Relaxed structures from a DFT study of HCOO adsorbed on Mo(110) precovered with 5.3 Br per nm²

They can include metastable forms and reference structures, such as a clean host or a free molecule. Learned potentials proposed many of the starting structures, and made any amorphous part.

A slab (Br6CHMo64O2), relaxed in rev-vdW-DF2 with the first 32 atoms held:
74
Lattice="10.9074 0 0 -3.6358 10.2836 0 0 0 22.5" pbc="T T F"
Mo 0 0 6
Mo 2.727 0 6
Mo 5.454 0 6
Mo 8.181 0 6
Mo -0.909 2.571 6
Mo 1.818 2.571 6
Mo 4.545 2.571 6
Mo 7.272 2.571 6
Mo -1.818 5.142 6
Mo 0.909 5.142 6
Mo 3.636 5.142 6
Mo 6.363 5.142 6
Mo -2.727 7.713 6
Mo 0 7.713 6
Mo 2.727 7.713 6
Mo 5.454 7.713 6
Mo 0.909 1.285 8.226
Mo 3.636 1.285 8.226
Mo 6.363 1.285 8.226
Mo 9.089 1.285 8.226
Mo 0 3.856 8.226
Mo 2.727 3.856 8.226
Mo 5.454 3.856 8.226
Mo 8.181 3.856 8.226
Mo -0.909 6.427 8.226
Mo 1.818 6.427 8.226
Mo 4.545 6.427 8.226
Mo 7.272 6.427 8.226
Mo -1.818 8.998 8.226
Mo 0.909 8.998 8.226
Mo 3.636 8.998 8.226
Mo 6.363 8.998 8.226
Mo 10.899 0.014 10.444
Mo 7.266 2.565 10.448
Mo 3.614 5.133 10.43
Mo 0.005 7.726 10.441
Mo 1.837 10.275 10.401
Mo 2.72 0.011 10.476
Mo -0.908 2.576 10.474
Mo 1.828 2.561 10.453
Mo 4.537 2.573 10.476
Mo -1.812 5.14 10.46
Mo 0.905 5.142 10.467
Mo 6.354 5.131 10.473
Mo 2.747 7.71 10.474
Mo 5.47 7.7 10.498
Mo 8.172 7.705 10.495
Mo 4.559 10.26 10.491
Mo 3.738 1.225 12.529
Mo -1.853 9.058 12.55
Mo 9.073 1.315 12.556
Mo 0.038 3.834 12.553
Mo 5.423 3.875 12.581
Mo 1.768 6.438 12.559
Mo 3.524 9.061 12.618
Mo 0.906 1.299 12.737
Mo 6.422 1.277 12.658
Mo 2.74 3.877 12.713
Mo 8.151 3.887 12.723
Mo 4.551 6.353 12.713
Mo 7.327 6.413 12.652
Mo -0.877 6.46 12.728
Mo 0.962 8.961 12.654
Mo 6.463 9.072 12.775
O 4.806 8.134 14.069
O 6.988 7.554 14.366
C 5.694 7.1 14.477
Br 2.612 2.016 14.73
Br 10.148 0.628 14.832
Br 6.505 2.918 14.786
Br -1.093 4.648 14.761
Br 2.778 5.632 14.811
Br -0.599 8.347 14.753
H 5.452 6.684 15.466

A slab (Br6CHMo64O2), relaxed in rev-vdW-DF2 with the first 32 atoms held:
74
Lattice="10.9074 0 0 -3.6358 10.2836 0 0 0 22.5" pbc="T T F"
Mo 0 0 6
Mo 2.727 0 6
Mo 5.454 0 6
Mo 8.181 0 6
Mo -0.909 2.571 6
Mo 1.818 2.571 6
Mo 4.545 2.571 6
Mo 7.272 2.571 6
Mo -1.818 5.142 6
Mo 0.909 5.142 6
Mo 3.636 5.142 6
Mo 6.363 5.142 6
Mo -2.727 7.713 6
Mo 0 7.713 6
Mo 2.727 7.713 6
Mo 5.454 7.713 6
Mo 0.909 1.285 8.226
Mo 3.636 1.285 8.226
Mo 6.363 1.285 8.226
Mo 9.089 1.285 8.226
Mo 0 3.856 8.226
Mo 2.727 3.856 8.226
Mo 5.454 3.856 8.226
Mo 8.181 3.856 8.226
Mo -0.909 6.427 8.226
Mo 1.818 6.427 8.226
Mo 4.545 6.427 8.226
Mo 7.272 6.427 8.226
Mo -1.818 8.998 8.226
Mo 0.909 8.998 8.226
Mo 3.636 8.998 8.226
Mo 6.363 8.998 8.226
Mo 7.26 2.58 10.426
Mo 0.924 5.139 10.444
Mo -2.717 7.727 10.428
Mo -0.011 7.72 10.438
Mo 5.47 7.692 10.433
Mo 7.262 10.273 10.45
Mo 2.726 0.007 10.475
Mo 5.458 0.004 10.454
Mo 1.812 2.571 10.478
Mo 4.531 2.572 10.457
Mo 9.993 2.575 10.499
Mo -1.811 5.121 10.465
Mo 3.647 5.149 10.495
Mo 6.372 5.138 10.472
Mo 2.732 7.72 10.478
Mo 4.543 10.277 10.473
Mo 3.661 1.27 12.582
Mo 6.314 1.292 12.643
Mo 9.012 1.318 12.559
Mo 5.56 3.789 12.595
Mo 7.277 6.441 12.558
Mo -0.874 6.452 12.597
Mo 1.748 6.45 12.55
Mo 3.718 8.905 12.575
Mo -1.842 9.016 12.583
Mo 6.406 8.987 12.631
Mo 0.906 1.254 12.706
Mo -0.002 3.906 12.668
Mo 2.714 3.873 12.7
Mo 4.519 6.429 12.745
Mo 0.902 9.009 12.728
Mo 8.215 3.827 12.765
Br 6.097 5.467 14.706
Br 2.564 9.896 14.731
Br 10.107 0.338 14.755
Br 2.519 2.045 14.764
O 8.566 3.643 14.845
O -0.122 3.947 14.793
Br 2.748 5.729 14.794
Br -0.742 8.062 14.773
C -1.215 3.778 15.411
H -1.186 3.744 16.514

A slab (Br6CHMo64O2), relaxed in rev-vdW-DF2 with the first 32 atoms held:
74
Lattice="10.9074 0 0 -3.6358 10.2836 0 0 0 22.5" pbc="T T F"
Mo 0 0 6
Mo 2.727 0 6
Mo 5.454 0 6
Mo 8.181 0 6
Mo -0.909 2.571 6
Mo 1.818 2.571 6
Mo 4.545 2.571 6
Mo 7.272 2.571 6
Mo -1.818 5.142 6
Mo 0.909 5.142 6
Mo 3.636 5.142 6
Mo 6.363 5.142 6
Mo -2.727 7.713 6
Mo 0 7.713 6
Mo 2.727 7.713 6
Mo 5.454 7.713 6
Mo 0.909 1.285 8.226
Mo 3.636 1.285 8.226
Mo 6.363 1.285 8.226
Mo 9.089 1.285 8.226
Mo 0 3.856 8.226
Mo 2.727 3.856 8.226
Mo 5.454 3.856 8.226
Mo 8.181 3.856 8.226
Mo -0.909 6.427 8.226
Mo 1.818 6.427 8.226
Mo 4.545 6.427 8.226
Mo 7.272 6.427 8.226
Mo -1.818 8.998 8.226
Mo 0.909 8.998 8.226
Mo 3.636 8.998 8.226
Mo 6.363 8.998 8.226
Mo 2.719 0.029 10.447
Mo 7.259 2.576 10.419
Mo 0.925 5.141 10.441
Mo -2.724 7.729 10.439
Mo -0.019 7.721 10.419
Mo 5.469 7.684 10.444
Mo 5.446 0 10.453
Mo 1.811 2.575 10.478
Mo 4.534 2.573 10.454
Mo 9.994 2.571 10.492
Mo 3.652 5.145 10.501
Mo 6.371 5.141 10.485
Mo 9.089 5.135 10.49
Mo 2.74 7.708 10.466
Mo 4.544 10.274 10.473
Mo 7.267 10.275 10.455
Mo 3.641 1.283 12.583
Mo 6.317 1.292 12.634
Mo 9.001 1.317 12.572
Mo 5.563 3.773 12.603
Mo -0.848 6.418 12.603
Mo 1.698 6.486 12.556
Mo 3.71 8.921 12.59
Mo -1.784 8.984 12.582
Mo 0.916 9.046 12.612
Mo 6.364 9.014 12.631
Mo 0.897 1.235 12.705
Mo 8.22 3.814 12.74
Mo 0 3.877 12.678
Mo 2.7 3.873 12.681
Mo 4.515 6.438 12.74
Mo 7.257 6.504 12.654
Br 5.979 5.365 14.714
Br 2.427 9.856 14.721
Br 10.111 0.355 14.759
Br 2.519 2.048 14.774
O 8.539 3.691 14.831
O -0.142 3.929 14.797
Br 2.7 5.752 14.775
Br -1.93 7.435 14.762
C -1.245 3.804 15.407
H -1.227 3.791 16.51

A slab (Br6CHMo64O2), relaxed in rev-vdW-DF2 with the first 32 atoms held:
74
Lattice="10.9074 0 0 -3.6358 10.2836 0 0 0 22.5" pbc="T T F"
Mo 0 0 6
Mo 2.727 0 6
Mo 5.454 0 6
Mo 8.181 0 6
Mo -0.909 2.571 6
Mo 1.818 2.571 6
Mo 4.545 2.571 6
Mo 7.272 2.571 6
Mo -1.818 5.142 6
Mo 0.909 5.142 6
Mo 3.636 5.142 6
Mo 6.363 5.142 6
Mo -2.727 7.713 6
Mo 0 7.713 6
Mo 2.727 7.713 6
Mo 5.454 7.713 6
Mo 0.909 1.285 8.226
Mo 3.636 1.285 8.226
Mo 6.363 1.285 8.226
Mo 9.089 1.285 8.226
Mo 0 3.856 8.226
Mo 2.727 3.856 8.226
Mo 5.454 3.856 8.226
Mo 8.181 3.856 8.226
Mo -0.909 6.427 8.226
Mo 1.818 6.427 8.226
Mo 4.545 6.427 8.226
Mo 7.272 6.427 8.226
Mo -1.818 8.998 8.226
Mo 0.909 8.998 8.226
Mo 3.636 8.998 8.226
Mo 6.363 8.998 8.226
Mo 10.893 0.017 10.445
Mo 3.628 5.139 10.442
Mo 0.015 7.733 10.429
Mo 2.741 7.701 10.445
Mo 8.169 7.718 10.442
Mo 2.713 0.005 10.451
Mo 5.442 0.013 10.497
Mo 7.269 2.532 10.457
Mo -0.896 2.576 10.459
Mo 1.805 2.576 10.465
Mo 4.536 2.568 10.461
Mo -1.817 5.147 10.482
Mo 0.911 5.157 10.462
Mo 6.359 5.163 10.466
Mo 5.469 7.698 10.479
Mo 4.542 10.28 10.481
Mo 5.42 3.849 12.542
Mo 0.92 1.286 12.583
Mo 8.184 3.773 12.556
Mo 2.691 3.891 12.596
Mo -0.931 6.463 12.576
Mo 1.801 6.503 12.586
Mo 0.972 8.931 12.61
Mo 6.443 8.92 12.586
Mo 3.579 9.046 12.611
Mo -1.861 9.058 12.596
Mo 3.581 1.315 12.71
Mo 6.354 1.303 12.701
Mo 9.071 1.297 12.73
Mo 4.566 6.413 12.705
Mo -0.058 3.88 12.75
Mo 7.312 6.302 12.82
O -0.7 5.292 14.323
O 7.898 4.903 14.381
C -1.963 5.761 14.557
Br -0.391 9.652 14.74
Br 7.657 0.222 14.791
Br -0.122 2.094 14.804
Br 4.989 2.466 14.755
Br 2.868 5.534 14.756
Br 6.001 7.496 14.809
H -2.037 6.391 15.455

A slab (Br6CHMo64O2), relaxed in rev-vdW-DF2 with the first 32 atoms held:
74
Lattice="10.9074 0 0 -3.6358 10.2836 0 0 0 22.5" pbc="T T F"
Mo 0 0 6
Mo 2.727 0 6
Mo 5.454 0 6
Mo 8.181 0 6
Mo -0.909 2.571 6
Mo 1.818 2.571 6
Mo 4.545 2.571 6
Mo 7.272 2.571 6
Mo -1.818 5.142 6
Mo 0.909 5.142 6
Mo 3.636 5.142 6
Mo 6.363 5.142 6
Mo -2.727 7.713 6
Mo 0 7.713 6
Mo 2.727 7.713 6
Mo 5.454 7.713 6
Mo 0.909 1.285 8.226
Mo 3.636 1.285 8.226
Mo 6.363 1.285 8.226
Mo 9.089 1.285 8.226
Mo 0 3.856 8.226
Mo 2.727 3.856 8.226
Mo 5.454 3.856 8.226
Mo 8.181 3.856 8.226
Mo -0.909 6.427 8.226
Mo 1.818 6.427 8.226
Mo 4.545 6.427 8.226
Mo 7.272 6.427 8.226
Mo -1.818 8.998 8.226
Mo 0.909 8.998 8.226
Mo 3.636 8.998 8.226
Mo 6.363 8.998 8.226
Mo 2.734 0.005 10.443
Mo 3.647 5.146 10.443
Mo -0.014 7.721 10.449
Mo 2.713 7.688 10.428
Mo -0.904 2.611 10.454
Mo 1.825 2.582 10.464
Mo 4.567 2.567 10.45
Mo 7.261 2.562 10.463
Mo -1.818 5.145 10.487
Mo 0.902 5.135 10.478
Mo 6.373 5.127 10.453
Mo 5.46 7.708 10.456
Mo 8.164 7.728 10.482
Mo 1.818 10.27 10.455
Mo 4.546 10.276 10.484
Mo 7.278 10.263 10.47
Mo 3.674 1.232 12.594
Mo 0.936 1.304 12.552
Mo 9.099 1.373 12.563
Mo 2.762 3.792 12.601
Mo 5.395 3.884 12.593
Mo -0.837 6.38 12.614
Mo 4.576 6.352 12.64
Mo 1.782 6.485 12.626
Mo 7.185 6.511 12.585
Mo 0.926 8.918 12.578
Mo 3.645 8.97 12.571
Mo 6.416 1.268 12.74
Mo 8.206 3.83 12.723
Mo 0.009 3.851 12.72
Mo -1.843 9.023 12.717
Mo 6.331 9.126 12.818
O 3.429 10.15 14.314
O 9.374 0.236 14.383
C 4.685 9.671 14.551
Br 1.454 2.782 14.746
Br 6.463 3.056 14.785
Br -1.311 4.919 14.796
Br 7.644 7.936 14.807
Br -0.138 9.886 14.753
Br 3.152 6.268 14.874
H 4.749 9.025 15.438

A slab (Br6Mo64), relaxed in rev-vdW-DF2 with the first 32 atoms held:
70
Lattice="10.9074 0 0 -3.6358 10.2836 0 0 0 22.5" pbc="T T F"
Mo 0 0 6
Mo 2.727 0 6
Mo 5.454 0 6
Mo 8.181 0 6
Mo -0.909 2.571 6
Mo 1.818 2.571 6
Mo 4.545 2.571 6
Mo 7.272 2.571 6
Mo -1.818 5.142 6
Mo 0.909 5.142 6
Mo 3.636 5.142 6
Mo 6.363 5.142 6
Mo -2.727 7.713 6
Mo 0 7.713 6
Mo 2.727 7.713 6
Mo 5.454 7.713 6
Mo 0.909 1.285 8.226
Mo 3.636 1.285 8.226
Mo 6.363 1.285 8.226
Mo 9.089 1.285 8.226
Mo 0 3.856 8.226
Mo 2.727 3.856 8.226
Mo 5.454 3.856 8.226
Mo 8.181 3.856 8.226
Mo -0.909 6.427 8.226
Mo 1.818 6.427 8.226
Mo 4.545 6.427 8.226
Mo 7.272 6.427 8.226
Mo -1.818 8.998 8.226
Mo 0.909 8.998 8.226
Mo 3.636 8.998 8.226
Mo 6.363 8.998 8.226
Mo 7.266 2.592 10.443
Mo 5.471 7.71 10.414
Mo 5.459 0.008 10.456
Mo 8.183 0.003 10.475
Mo -0.895 2.566 10.479
Mo 1.833 2.556 10.467
Mo 4.529 2.571 10.457
Mo 0.916 5.128 10.471
Mo 3.638 5.147 10.464
Mo 6.357 5.148 10.469
Mo 9.084 5.133 10.456
Mo -0.01 7.713 10.459
Mo 2.72 7.718 10.483
Mo 8.178 7.718 10.454
Mo -0.908 10.278 10.484
Mo 7.263 10.277 10.457
Mo 3.656 1.277 12.586
Mo 6.332 1.287 12.64
Mo 9.017 1.367 12.599
Mo 5.499 3.827 12.597
Mo -0.035 3.912 12.592
Mo -0.859 6.41 12.627
Mo 1.767 6.43 12.611
Mo 4.505 6.433 12.637
Mo 7.178 6.461 12.603
Mo 3.707 8.934 12.566
Mo -1.853 9.018 12.595
Mo 0.905 1.268 12.709
Mo 8.254 3.825 12.659
Mo 2.753 3.868 12.714
Mo 0.912 8.994 12.724
Mo 6.415 8.967 12.652
Br 6.943 4.763 14.737
Br 2.551 9.905 14.73
Br 10.108 0.336 14.754
Br 2.495 2.072 14.777
Br 3.059 5.733 14.789
Br -0.727 8.056 14.761
